Relaxed crystal structures

YbNi4Cd (F-43m), relaxed in r2SCAN:
{"group": "F-43m", "cell": {"a": 6.949}, "sites": [["Yb", "4a", 0, 0, 0], ["Ni", "16e", 0.6242, 0.6242, 0.6242], ["Cd", "4c", 0.25, 0.25, 0.25]]}

Ni3As2 (Pm), no spin, relaxed in r2SCAN:
{"group": "Pm", "cell": {"a": 3.528, "b": 3.356, "c": 5.759, "beta": 97.92}, "sites": [["Ni", "1a", 0, 0, 0], ["Ni", "1a", 0.4513, 0, 0.6503], ["Ni", "1b", 0.0636, 0.5, 0.3436], ["As", "1a", 0.5531, 0, 0.2579], ["As", "1b", 0.9567, 0.5, 0.7314]]}

CaNi2Sn (Pmma), relaxed in r2SCAN:
{"group": "Pmma", "cell": {"a": 5.132, "b": 4.033, "c": 7.031}, "sites": [["Ca", "2e", 0.25, 0, 0.2902], ["Ni", "2b", 0, 0.5, 0], ["Ni", "2e", 0.25, 0, 0.899], ["Sn", "2f", 0.25, 0.5, 0.6749]]}

CaNi2Sn (P63/mmc), relaxed in r2SCAN:
{"group": "P6_3/mmc", "cell": {"a": 4.315, "c": 9.768}, "sites": [["Ca", "2c", "1/3", "2/3", 0.25], ["Ni", "4f", "1/3", "2/3", 0.5366], ["Sn", "2a", 0, 0, 0]]}
